Relaxed structures: Pnnm CaCl2(010) on P63/mmc MoS2(0001)

4 cells of CaCl2(010) on 12 of MoS2(0001), with [100] along [11-20]; the film is strained by +2.4% and −0.4% in the plane and −1.3% along its normal. The learned potential PET-MAD placed the film on the substrate, for up to three pairs of terminations. DFT then relaxed up to 6 Å on each side of the interface, with the rest of the substrate held and the rest of the film rigid, and the same atoms of each slab alone.

The interface (24 Ca, 48 Cl, 48 Mo and 96 S atoms), relaxed in r2SCAN+rVV10:
216
Lattice="-6.3495 0 0 0 -16.4966 0 0 0 56" pbc="T T F"
S -4.763 -15.579 6.737
S -1.589 -15.579 6.737
S -3.176 -12.829 6.737
S -0.001 -12.829 6.737
S -4.763 -10.08 6.737
S -1.589 -10.08 6.737
S -3.176 -7.33 6.737
S -0.001 -7.33 6.737
S -4.763 -4.581 6.737
S -1.589 -4.581 6.737
S -3.176 -1.832 6.737
S -0.001 -1.832 6.737
Mo -3.177 -14.663 8.293
Mo -0.002 -14.663 8.293
Mo -4.764 -11.914 8.293
Mo -1.59 -11.914 8.293
Mo -3.177 -9.164 8.293
Mo -0.002 -9.164 8.293
Mo -4.764 -6.415 8.293
Mo -1.59 -6.415 8.293
Mo -3.177 -3.666 8.293
Mo -0.002 -3.666 8.293
Mo -4.764 -0.916 8.293
Mo -1.59 -0.916 8.293
S -4.764 -15.578 9.848
S -1.589 -15.578 9.848
S -3.177 -12.829 9.848
S -0.002 -12.829 9.848
S -4.764 -10.079 9.848
S -1.589 -10.079 9.848
S -3.177 -7.33 9.848
S -0.002 -7.33 9.848
S -4.764 -4.58 9.848
S -1.589 -4.58 9.848
S -3.177 -1.831 9.848
S -0.002 -1.831 9.848
S -3.175 -14.664 12.898
S 0 -14.664 12.898
S -4.762 -11.914 12.898
S -1.587 -11.914 12.898
S -3.175 -9.165 12.898
S 0 -9.165 12.898
S -4.762 -6.415 12.898
S -1.587 -6.415 12.898
S -3.175 -3.666 12.898
S 0 -3.666 12.898
S -4.762 -0.916 12.898
S -1.587 -0.916 12.898
Mo -4.762 -15.58 14.454
Mo -1.587 -15.58 14.454
Mo -3.175 -12.831 14.454
Mo 0 -12.831 14.454
Mo -4.762 -10.081 14.454
Mo -1.587 -10.081 14.454
Mo -3.175 -7.332 14.454
Mo 0 -7.332 14.454
Mo -4.762 -4.582 14.454
Mo -1.587 -4.582 14.454
Mo -3.175 -1.833 14.454
Mo 0 -1.833 14.454
S -3.175 -14.664 16.009
S 0 -14.664 16.009
S -4.762 -11.914 16.009
S -1.587 -11.914 16.009
S -3.175 -9.165 16.009
S 0 -9.165 16.009
S -4.762 -6.415 16.009
S -1.587 -6.415 16.009
S -3.175 -3.666 16.009
S 0 -3.666 16.009
S -4.762 -0.916 16.009
S -1.587 -0.916 16.009
S -4.762 -15.58 19.099
S -1.587 -15.58 19.099
S -3.175 -12.831 19.099
S 0 -12.831 19.099
S -4.762 -10.081 19.099
S -1.587 -10.081 19.099
S -3.175 -7.332 19.099
S 0 -7.332 19.099
S -4.762 -4.582 19.099
S -1.587 -4.582 19.099
S -3.175 -1.833 19.099
S 0 -1.833 19.099
Mo -3.175 -14.664 20.655
Mo 0 -14.664 20.655
Mo -4.762 -11.914 20.655
Mo -1.587 -11.914 20.655
Mo -3.175 -9.165 20.655
Mo 0 -9.165 20.655
Mo -4.762 -6.415 20.655
Mo -1.587 -6.415 20.655
Mo -3.175 -3.666 20.655
Mo 0 -3.666 20.655
Mo -4.762 -0.916 20.655
Mo -1.587 -0.916 20.655
S -4.762 -15.58 22.211
S -1.587 -15.58 22.211
S -3.175 -12.831 22.211
S 0 -12.831 22.211
S -4.762 -10.081 22.211
S -1.587 -10.081 22.211
S -3.175 -7.332 22.211
S 0 -7.332 22.211
S -4.762 -4.582 22.211
S -1.587 -4.582 22.211
S -3.175 -1.833 22.211
S 0 -1.833 22.211
S -3.179 -14.671 25.314
S -0.002 -14.673 25.316
S -4.77 -11.912 25.307
S -1.594 -11.909 25.309
S -3.181 -9.166 25.319
S -0.007 -9.167 25.317
S -4.768 -6.417 25.31
S -1.594 -6.421 25.311
S -3.177 -3.662 25.311
S -0.002 -3.658 25.314
S -4.766 -0.917 25.327
S -1.59 -0.92 25.327
Mo -4.765 -15.581 26.878
Mo -1.59 -15.581 26.873
Mo -3.181 -12.83 26.859
Mo -0.009 -12.834 26.858
Mo -4.769 -10.084 26.871
Mo -1.593 -10.082 26.872
Mo -3.183 -7.331 26.87
Mo -0.007 -7.333 26.867
Mo -4.766 -4.582 26.861
Mo -1.588 -4.585 26.86
Mo -3.178 -1.836 26.878
Mo -0.003 -1.834 26.882
S -3.172 -14.652 28.415
S -0.005 -14.658 28.428
S -4.776 -11.926 28.403
S -1.593 -11.92 28.422
S -3.182 -9.163 28.426
S -0.005 -9.164 28.429
S -4.774 -6.408 28.408
S -1.594 -6.414 28.425
S -3.17 -3.68 28.411
S -0.005 -3.675 28.426
S -4.763 -0.916 28.434
S -1.594 -0.915 28.438
Cl -4.071 -11.23 31.544
Cl -4.084 -7.148 31.55
Cl -4.187 -15.376 31.569
Cl -4.194 -2.997 31.568
Ca -2.88 -13.322 32.638
Ca -2.891 -5.055 32.635
Ca -2.899 -0.94 32.615
Ca -2.823 -9.187 32.658
Cl -1.21 -15.384 33.432
Cl -1.166 -11.276 33.436
Cl -1.171 -7.094 33.436
Cl -1.217 -2.996 33.434
Cl -4.489 -13.312 34.777
Cl -4.493 -9.189 34.764
Cl -4.489 -5.065 34.779
Cl -4.492 -0.941 34.775
Ca -6.03 -15.376 35.687
Ca -6.026 -11.251 35.701
Ca -6.027 -7.126 35.699
Ca -6.032 -3.001 35.687
Cl -1.14 -13.312 36.751
Cl -1.14 -9.188 36.751
Cl -1.14 -5.064 36.751
Cl -1.14 -0.94 36.751
Cl -4.316 -15.379 37.812
Cl -4.316 -11.255 37.812
Cl -4.316 -7.13 37.812
Cl -4.316 -3.006 37.812
Ca -2.867 -13.315 38.878
Ca -2.867 -9.191 38.878
Ca -2.867 -5.067 38.878
Ca -2.867 -0.943 38.878
Cl -1.421 -15.377 39.945
Cl -1.421 -11.253 39.945
Cl -1.421 -7.129 39.945
Cl -1.421 -3.005 39.945
Cl -4.596 -13.311 41.003
Cl -4.596 -9.186 41.003
Cl -4.596 -5.062 41.003
Cl -4.596 -0.938 41.003
Ca -6.042 -15.373 42.07
Ca -6.042 -11.248 42.07
Ca -6.042 -7.124 42.07
Ca -6.042 -3 42.07
Cl -1.14 -13.312 43.135
Cl -1.14 -9.188 43.135
Cl -1.14 -5.064 43.135
Cl -1.14 -0.94 43.135
Cl -4.316 -15.379 44.197
Cl -4.316 -11.255 44.197
Cl -4.316 -7.13 44.197
Cl -4.316 -3.006 44.197
Ca -2.866 -13.316 45.256
Ca -2.866 -9.192 45.256
Ca -2.866 -5.068 45.256
Ca -2.866 -0.944 45.256
Cl -1.361 -15.378 46.244
Cl -1.361 -11.254 46.244
Cl -1.361 -7.13 46.244
Cl -1.361 -3.006 46.244
Cl -4.474 -13.318 47.457
Cl -4.474 -9.194 47.457
Cl -4.474 -5.07 47.457
Cl -4.474 -0.946 47.457
Ca -6.083 -15.379 48.403
Ca -6.083 -11.255 48.403
Ca -6.083 -7.131 48.403
Ca -6.083 -3.007 48.403
Cl -0.823 -13.318 49.659
Cl -0.823 -9.194 49.659
Cl -0.823 -5.07 49.659
Cl -0.823 -0.946 49.659

The strained slab of Pnnm CaCl2(010) alone (24 Ca and 48 Cl atoms), relaxed in r2SCAN+rVV10:
72
Lattice="-6.3495 0 0 0 -16.4966 0 0 0 32" pbc="T T F"
Cl -3.992 -15.378 6.82
Cl -3.985 -11.253 6.812
Cl -3.992 -7.131 6.818
Cl -3.988 -3.006 6.818
Ca -2.897 -13.314 8.073
Ca -2.897 -9.19 8.072
Ca -2.897 -5.067 8.072
Ca -2.897 -0.943 8.074
Cl -1.275 -15.379 9.006
Cl -1.277 -11.254 9.008
Cl -1.275 -7.13 9.007
Cl -1.275 -3.007 9.007
Cl -4.519 -13.313 10.233
Cl -4.519 -9.191 10.232
Cl -4.519 -5.067 10.231
Cl -4.519 -0.943 10.235
Ca -6.027 -15.376 11.218
Ca -6.028 -11.252 11.219
Ca -6.028 -7.128 11.217
Ca -6.028 -3.004 11.218
Cl -1.128 -13.314 12.28
Cl -1.128 -9.19 12.28
Cl -1.128 -5.066 12.28
Cl -1.128 -0.942 12.28
Cl -4.304 -15.381 13.341
Cl -4.304 -11.257 13.341
Cl -4.304 -7.132 13.341
Cl -4.304 -3.008 13.341
Ca -2.855 -13.317 14.407
Ca -2.855 -9.193 14.407
Ca -2.855 -5.069 14.407
Ca -2.855 -0.945 14.407
Cl -1.409 -15.379 15.474
Cl -1.409 -11.255 15.474
Cl -1.409 -7.131 15.474
Cl -1.409 -3.007 15.474
Cl -4.584 -13.313 16.532
Cl -4.584 -9.188 16.532
Cl -4.584 -5.064 16.532
Cl -4.584 -0.94 16.532
Ca -6.029 -15.375 17.599
Ca -6.029 -11.25 17.599
Ca -6.029 -7.126 17.599
Ca -6.029 -3.002 17.599
Cl -1.128 -13.314 18.664
Cl -1.128 -9.19 18.664
Cl -1.128 -5.066 18.664
Cl -1.128 -0.942 18.664
Cl -4.304 -15.381 19.725
Cl -4.304 -11.257 19.725
Cl -4.304 -7.132 19.725
Cl -4.304 -3.008 19.725
Ca -2.854 -13.318 20.785
Ca -2.854 -9.194 20.785
Ca -2.854 -5.07 20.785
Ca -2.854 -0.946 20.785
Cl -1.349 -15.38 21.773
Cl -1.349 -11.256 21.773
Cl -1.349 -7.132 21.773
Cl -1.349 -3.008 21.773
Cl -4.462 -13.32 22.986
Cl -4.462 -9.196 22.986
Cl -4.462 -5.072 22.986
Cl -4.462 -0.948 22.986
Ca -6.071 -15.381 23.932
Ca -6.071 -11.257 23.932
Ca -6.071 -7.133 23.932
Ca -6.071 -3.009 23.932
Cl -0.811 -13.32 25.188
Cl -0.811 -9.196 25.188
Cl -0.811 -5.072 25.188
Cl -0.811 -0.948 25.188
